Relaxed surfaces of WFe2B4 (Immm)

Miller indices refer to the conventional cell with roughly a = 3.0 Å, b = 3.1 Å, c = 12.6 Å. A slab's termination, or an adsorbate's site, needn't be the most stable one. Unless it was free, the lattice is the bulk crystal's, which may come from another functional.

A (112) slab (48 B, 24 Fe and 12 W atoms), relaxed in r2SCAN:
84
Lattice="6.6906 0 0 0.1049 8.5969 0 0 0 25.7372" pbc="T T F"
B 1.465 3.01 7.483
B 5.22 4.142 7.46
B 1.518 7.309 7.483
B 5.273 8.441 7.46
B 0.202 4.141 7.611
B 0.255 8.439 7.611
Fe 1.898 0.941 7.719
Fe 1.95 5.239 7.719
W 6.062 2.005 7.877
W 6.114 6.304 7.877
B 3.987 0.929 8.032
B 4.04 5.228 8.031
Fe 3.481 3.113 8.055
Fe 3.534 7.411 8.055
B 0.704 0.859 9.428
B 0.757 5.158 9.428
B 4.469 1.95 9.489
B 4.521 6.248 9.489
Fe 1.236 3.053 9.579
Fe 1.288 7.352 9.579
W 5.367 4.097 9.823
W 5.42 8.395 9.823
Fe 2.762 0.874 10.045
Fe 2.814 5.172 10.045
B 6.203 1.957 10.085
B 6.255 6.256 10.085
B 3.236 2.994 10.237
B 3.288 7.293 10.237
B 0.118 2.96 11.445
B 0.171 7.258 11.445
Fe 0.519 0.824 11.58
B 3.825 4.033 11.552
Fe 0.571 5.122 11.58
B 3.877 8.332 11.552
W 4.659 1.871 11.847
W 4.711 6.17 11.847
Fe 2.126 2.949 12.131
B 5.567 4.016 12.137
Fe 2.179 7.248 12.131
B 5.619 8.315 12.137
B 2.513 0.775 12.264
B 2.565 5.074 12.264
B 6.105 0.725 13.473
B 6.157 5.024 13.473
B 3.103 1.783 13.6
Fe 6.544 2.85 13.606
B 3.156 6.081 13.6
Fe 6.596 7.148 13.606
W 4.011 3.928 13.89
W 4.064 8.226 13.89
Fe 1.408 0.677 14.157
B 4.845 1.766 14.186
Fe 1.461 4.975 14.157
B 4.898 6.064 14.186
B 1.861 2.839 14.292
B 1.913 7.138 14.292
B 5.434 2.805 15.501
B 5.487 7.103 15.501
Fe 5.856 0.627 15.692
B 2.467 3.842 15.652
Fe 5.908 4.925 15.692
B 2.52 8.14 15.652
W 3.302 1.702 15.914
W 3.355 6.001 15.914
Fe 0.743 2.746 16.158
B 4.201 3.849 16.248
Fe 0.796 7.044 16.158
B 4.254 8.148 16.248
B 1.223 0.642 16.309
B 1.275 4.94 16.309
B 4.63 0.572 17.706
Fe 5.189 2.687 17.682
B 4.683 4.87 17.706
Fe 5.241 6.985 17.682
W 2.608 3.794 17.86
W 2.66 8.092 17.86
Fe 0.029 0.56 18.018
Fe 0.082 4.859 18.018
B 1.777 1.658 18.126
B 1.829 5.957 18.126
B 3.45 1.657 18.277
B 0.514 2.789 18.254
B 3.502 5.955 18.277
B 0.567 7.087 18.254

A (110) slab (40 B, 20 Fe and 10 W atoms), relaxed in r2SCAN with the first 28 atoms held:
70
Lattice="6.6906 0 0 2.7371 8.1502 0 0 0 24.4088" pbc="T T F"
B 1.508 1.55 10.589
B 6.446 2.135 10.598
W 1.316 3.88 10.593
B 2.877 5.625 10.589
B 7.814 6.21 10.598
W 2.685 7.955 10.593
Fe 2.488 0.027 11.665
Fe 4.756 1.522 11.669
B 2.764 2.204 11.664
B 5.849 3.42 11.67
Fe 3.856 4.102 11.665
Fe 6.124 5.597 11.669
B 4.132 6.279 11.664
B 7.217 7.495 11.67
B 5.735 -0.001 12.745
W 0.606 1.744 12.74
B 2.166 3.489 12.736
B 7.104 4.075 12.745
W 1.974 5.82 12.74
B 3.535 7.565 12.736
B 2.053 0.069 13.811
B 5.138 1.285 13.817
Fe 3.146 1.967 13.812
Fe 5.414 3.462 13.816
B 3.422 4.144 13.811
B 6.507 5.36 13.817
Fe 4.514 6.042 13.812
Fe 6.783 7.537 13.816
B 5.955 3.489 7.442
B 7.324 7.564 7.442
Fe 2.65 0.163 7.541
Fe 4.797 1.756 7.473
B 2.781 2.283 7.485
Fe 4.018 4.238 7.541
Fe 6.165 5.831 7.473
B 4.149 6.358 7.485
B 5.863 0.179 8.269
B 2.191 3.692 8.269
B 7.231 4.254 8.269
B 3.559 7.767 8.269
W 0.671 1.949 8.471
W 2.04 6.024 8.471
B 5.23 1.422 9.523
B 6.599 5.497 9.523
B 2.034 0.238 9.552
Fe 3.222 2.167 9.584
Fe 5.468 3.683 9.553
B 3.403 4.314 9.552
Fe 4.59 6.242 9.584
Fe 6.837 7.758 9.553
W 1.265 3.699 14.849
W 2.634 7.774 14.849
B 1.478 1.36 14.892
B 6.371 1.959 14.902
B 2.847 5.435 14.892
B 7.74 6.034 14.902
Fe 4.68 1.281 15.958
Fe 3.786 3.863 15.953
Fe 6.048 5.356 15.958
Fe 5.155 7.938 15.953
B 2.688 2.029 16.138
B 4.057 6.104 16.138
B 5.799 3.218 16.163
B 7.168 7.293 16.163
W 0.553 1.582 16.857
W 1.922 5.657 16.857
B 2.036 3.345 17.072
B 7.127 3.877 17.075
B 3.404 7.42 17.072
B 8.496 7.952 17.075

A (015) slab (24 B, 12 Fe and 6 W atoms), relaxed in r2SCAN:
42
Lattice="2.9674 0 0 1.4837 10.0136 0 0 0 25.5692" pbc="T T F"
B 1.484 6.681 7.495
B 2.967 7.334 7.484
B 1.484 3.322 7.576
Fe 1.484 1.205 7.933
W 2.967 5.022 7.939
B 2.967 2.681 7.989
Fe 1.484 8.768 7.998
B 2.967 9.616 9.325
B 1.484 5.511 9.566
Fe 1.484 3.399 9.741
W 2.967 7.26 9.847
Fe 2.967 1.102 9.928
B 1.484 9.017 10.091
B 2.967 4.874 10.272
B 1.484 2.009 11.336
B 1.484 7.832 11.517
Fe 1.484 5.742 11.639
W 2.967 9.636 11.791
Fe 2.967 3.486 11.945
B 2.967 1.399 12.073
B 2.967 7.22 12.289
B 1.484 4.427 13.28
B 2.967 0.236 13.496
Fe 1.484 8.162 13.624
W 1.484 2.011 13.778
Fe 2.967 5.905 13.93
B 2.967 3.816 14.052
B 2.967 9.639 14.234
B 1.484 6.774 15.297
B 2.967 2.631 15.479
Fe 2.967 0.532 15.641
W 1.484 4.388 15.722
Fe 2.967 8.249 15.828
B 2.967 6.136 16.003
B 1.484 2.032 16.244
Fe 1.484 0.429 17.636
Fe 2.967 2.88 17.571
W 1.484 6.626 17.631
B 1.484 8.967 17.58
B 2.967 8.326 17.993
B 1.484 4.314 18.085
B 2.967 4.967 18.074

A (114) slab (48 B, 24 Fe and 12 W atoms), relaxed in r2SCAN:
84
Lattice="7.8978 0 0 -2.1411 8.3266 0 0 0 24.6717" pbc="T T F"
B 4.353 1.055 7.34
B 3.282 5.218 7.34
Fe 1.789 3.746 7.545
Fe 0.719 7.909 7.545
B 2.86 1.751 7.715
B 1.789 5.914 7.715
B 5.881 1.445 7.915
B 4.811 5.608 7.915
W 4.544 3.323 7.995
W 3.474 7.487 7.995
B 7.396 0.686 8.102
B 6.326 4.85 8.102
Fe -0.704 2.963 8.388
Fe -1.775 7.126 8.388
Fe 1.235 1.233 9.113
Fe 0.164 5.396 9.113
B 2.679 2.756 9.158
B 1.609 6.92 9.158
B 1.045 3.384 9.51
B -0.026 7.548 9.51
W 3.96 0.871 9.693
W 2.89 5.034 9.693
B 5.767 2.474 9.816
B 4.697 6.637 9.816
Fe 6.671 0.56 10.113
Fe 5.6 4.724 10.113
B 4.178 3.169 10.162
B 3.107 7.333 10.162
B 2.074 0.315 10.907
B 1.004 4.478 10.907
Fe -0.454 2.976 11.051
Fe -1.525 7.139 11.051
B 0.459 0.963 11.267
B -0.612 5.126 11.267
W 2.27 2.571 11.441
W 1.2 6.735 11.441
B 5.184 0.035 11.624
B 4.113 4.198 11.624
Fe 4.975 2.214 11.869
Fe 3.904 6.377 11.869
B 3.552 0.683 11.957
B 2.482 4.846 11.957
B 0.403 1.992 12.715
B -0.667 6.156 12.715
Fe 6.879 0.461 12.803
Fe 5.808 4.624 12.803
B 6.67 2.641 13.048
B 5.599 6.804 13.048
W 1.685 0.104 13.231
W 0.615 4.267 13.231
B 3.497 1.712 13.405
B 2.426 5.875 13.405
Fe 3.339 3.863 13.62
Fe 2.269 8.026 13.62
B 1.881 2.36 13.764
B 0.811 6.524 13.764
B 6.605 3.669 14.51
B 5.535 7.833 14.51
Fe 5.183 2.115 14.558
Fe 4.112 6.278 14.558
B 6.086 0.201 14.856
B 5.015 4.365 14.856
W -0.005 1.804 14.979
W -1.075 5.967 14.979
B 1.84 3.454 15.162
B 0.77 7.617 15.162
B 0.206 4.082 15.514
B -0.865 8.245 15.514
Fe 2.721 1.442 15.559
Fe 1.65 5.606 15.559
Fe 3.589 3.876 16.283
Fe 2.519 8.039 16.283
B 4.457 1.989 16.569
B 3.386 6.152 16.569
W 6.238 3.515 16.676
W 5.168 7.679 16.676
B 5.972 1.231 16.757
B 4.901 5.394 16.757
B 1.096 0.925 16.957
B 0.025 5.088 16.957
Fe 1.096 3.092 17.126
Fe 0.025 7.256 17.126
B -0.397 1.62 17.332
B -1.468 5.784 17.332

A (110) slab (80 B, 40 Fe and 20 W atoms), relaxed in r2SCAN:
140
Lattice="8.5975 0 0 -4.26 12.685 0 0 0 25.481" pbc="T T F"
B 3.034 1.828 7.451
B 7.333 1.828 7.451
Fe 1.003 2.333 7.512
Fe 5.302 2.333 7.512
Fe -1.158 3.895 7.544
Fe 3.141 3.895 7.544
B 0.894 4.411 7.477
B 5.192 4.411 7.477
B -0.134 0.702 8.056
B 4.164 0.702 8.056
B 2.02 5.553 8.062
B 6.319 5.553 8.062
B -2.277 7.201 8.42
B 2.022 7.201 8.42
B -0.089 11.746 8.422
B 4.209 11.746 8.422
W 2.022 0.038 8.531
W 6.32 0.038 8.531
W -0.129 6.242 8.54
W 4.169 6.242 8.54
B -1.212 8.172 9.351
B 3.086 8.172 9.351
B -3.319 10.783 9.353
B 0.98 10.783 9.353
B 0.877 1.844 9.536
B 5.176 1.844 9.536
Fe 0.982 8.651 9.52
Fe 5.281 8.651 9.52
Fe -1.145 10.319 9.538
Fe 3.153 10.319 9.538
Fe 3.081 2.354 9.574
Fe 7.379 2.354 9.574
Fe 0.94 3.969 9.593
Fe 5.239 3.969 9.593
B -1.265 4.477 9.571
B 3.034 4.477 9.571
B 1.942 0.883 10.583
B 6.24 0.883 10.583
B -0.182 5.418 10.593
B 4.117 5.418 10.593
W 1.954 6.311 10.609
W 6.253 6.311 10.609
B -0.199 7.254 10.566
B 4.099 7.254 10.566
B -2.324 11.729 10.566
B 1.975 11.729 10.566
W -0.172 12.673 10.595
W 4.127 12.673 10.595
B 0.83 8.212 11.648
B 5.129 8.212 11.648
Fe -1.297 8.661 11.629
Fe 3.001 8.661 11.629
Fe -3.445 10.338 11.637
Fe 0.854 10.338 11.637
B 2.964 1.865 11.697
B 7.263 1.865 11.697
Fe 0.846 2.313 11.694
Fe 5.144 2.313 11.694
Fe -1.306 3.987 11.703
Fe 2.992 3.987 11.703
B 0.834 4.43 11.701
B 5.133 4.43 11.701
B -1.299 10.791 11.663
B 3 10.791 11.663
W -0.283 6.324 12.741
W 4.015 6.324 12.74
B 1.863 7.243 12.724
B 6.162 7.243 12.724
B -0.263 11.753 12.726
B 4.036 11.753 12.726
W -2.413 12.666 12.741
W 1.885 12.666 12.74
B 3.995 0.894 12.755
B 8.294 0.894 12.755
B 1.868 5.404 12.757
B 6.167 5.404 12.757
B 0.732 1.856 13.817
B 5.03 1.856 13.817
Fe 2.877 2.31 13.844
Fe 7.176 2.31 13.844
B -1.397 4.435 13.833
B 2.901 4.435 13.833
B -1.401 8.217 13.78
B 2.898 8.217 13.78
Fe 0.739 8.66 13.778
Fe 5.038 8.66 13.778
Fe -1.413 10.334 13.787
Fe 2.886 10.334 13.787
B -3.531 10.782 13.784
B 0.768 10.782 13.784
Fe 0.73 3.986 13.852
Fe 5.029 3.986 13.852
B 1.757 0.919 14.915
B 6.056 0.919 14.915
B -0.368 5.393 14.915
B 3.931 5.393 14.915
W 1.777 6.336 14.872
W 6.076 6.336 14.872
B -0.385 7.23 14.888
B 3.914 7.23 14.888
B -2.509 11.764 14.898
B 1.79 11.764 14.898
W -0.356 12.659 14.886
W 3.943 12.659 14.886
Fe 0.578 2.329 15.943
Fe 4.877 2.329 15.943
B 0.698 8.17 15.91
B 4.997 8.17 15.91
Fe -1.507 8.679 15.888
Fe 2.792 8.679 15.888
Fe 0.651 10.293 15.907
Fe 4.95 10.293 15.907
B -1.444 10.803 15.945
B 2.854 10.803 15.945
Fe 2.749 3.996 15.961
Fe 7.048 3.996 15.961
B 2.752 1.864 16.127
B 7.05 1.864 16.127
B 0.645 4.476 16.13
B 4.944 4.476 16.13
W -0.438 6.405 16.941
W 3.861 6.405 16.941
W -2.589 12.609 16.95
W 1.71 12.609 16.95
B 3.821 0.901 17.059
B 8.12 0.901 17.059
B 1.71 5.447 17.061
B 6.009 5.447 17.061
B 1.712 7.094 17.419
B 6.011 7.094 17.419
B -0.433 11.946 17.425
B 3.866 11.946 17.425
Fe 0.591 8.753 17.937
Fe 4.89 8.753 17.937
B -1.461 8.236 18.004
B 2.838 8.236 18.004
Fe -1.57 10.314 17.969
Fe 2.729 10.314 17.969
B -3.601 10.819 18.03
B 0.698 10.819 18.03
